Relaxed surfaces of Sc3Hf2N4 (C2/m)

Miller indices refer to the conventional cell with roughly a = 10.7 Å, b = 3.2 Å, c = 7.9 Å, beta = 120.3°. A slab's termination, or an adsorbate's site, needn't be the most stable one. Unless it was free, the lattice is the bulk crystal's, which may come from another functional.

A (31-2) slab (8 Hf, 16 N and 12 Sc atoms), relaxed in RPBE:
36
Lattice="7.1455 0 0 -0.0798 7.2545 0 0 0 22.0551" pbc="T T F"
N 2.156 0.736 7.497
N 6.357 2.2 7.575
N 0.687 5.109 7.562
Hf 2.694 5.951 7.56
N 4.849 6.569 7.564
Sc 7.123 0.027 7.681
Hf 4.338 1.379 7.701
Sc 1.304 2.902 7.662
Sc 5.73 4.418 7.667
Hf 2.093 0.758 9.817
N 0.007 0.016 9.86
N 4.258 1.455 9.852
Sc 6.413 2.18 9.901
N 1.398 2.917 9.862
Hf 3.567 3.564 9.946
N 5.639 4.37 9.85
Sc 0.623 5.076 9.895
Sc 4.96 6.545 9.913
Hf 1.358 2.972 12.109
Sc 7.031 7.246 12.142
Sc 4.303 1.46 12.16
N 6.432 2.166 12.205
N 3.527 3.619 12.193
Sc 5.658 4.356 12.154
N 0.667 5.081 12.203
Hf 2.832 5.778 12.238
N 4.918 6.52 12.195
Sc 6.341 2.118 14.388
Sc 3.621 3.634 14.393
Hf 0.588 5.157 14.354
Sc 4.948 6.509 14.374
Hf 2.232 0.585 14.495
N 4.238 1.427 14.493
N 5.714 4.336 14.48
N -0.003 7.222 14.491
N 2.77 5.8 14.558

A (31-2) slab with O added as an adsorbate (8 Hf, 16 N, 1 O and 12 Sc atoms), relaxed in RPBE with the first 18 atoms held:
37
Lattice="7.1455 0 0 -0.0798 7.2545 0 0 0 22.0551" pbc="T T F"
N 2.156 0.736 6.247
N 6.357 2.2 6.325
N 0.687 5.109 6.312
Hf 2.694 5.951 6.31
N 4.849 6.569 6.314
Sc 7.123 0.027 6.431
Sc 1.304 2.902 6.412
Sc 5.73 4.418 6.417
Hf 4.338 1.379 6.451
N 0.007 0.016 8.61
Hf 2.093 0.758 8.567
N 4.258 1.455 8.602
N 1.398 2.917 8.612
N 5.639 4.37 8.6
Sc 0.623 5.076 8.645
Sc 6.413 2.18 8.651
Hf 3.567 3.564 8.696
Sc 4.96 6.545 8.663
Sc 4.307 1.453 10.896
Hf 1.367 2.964 10.855
Sc 5.655 4.36 10.896
Sc 7.029 7.238 10.88
N 6.43 2.168 10.966
N 3.517 3.628 10.957
N 0.67 5.062 10.977
Hf 2.833 5.8 10.975
N 4.92 6.526 10.957
Sc 6.37 2.149 13.113
Sc 3.596 3.622 13.125
Hf 0.601 5.139 13.094
Sc 4.947 6.524 13.133
Hf 2.207 0.627 13.232
O 1.391 2.898 13.2
N 5.707 4.338 13.229
N 4.23 1.433 13.252
N 2.757 5.815 13.288
N -0.011 7.221 13.255
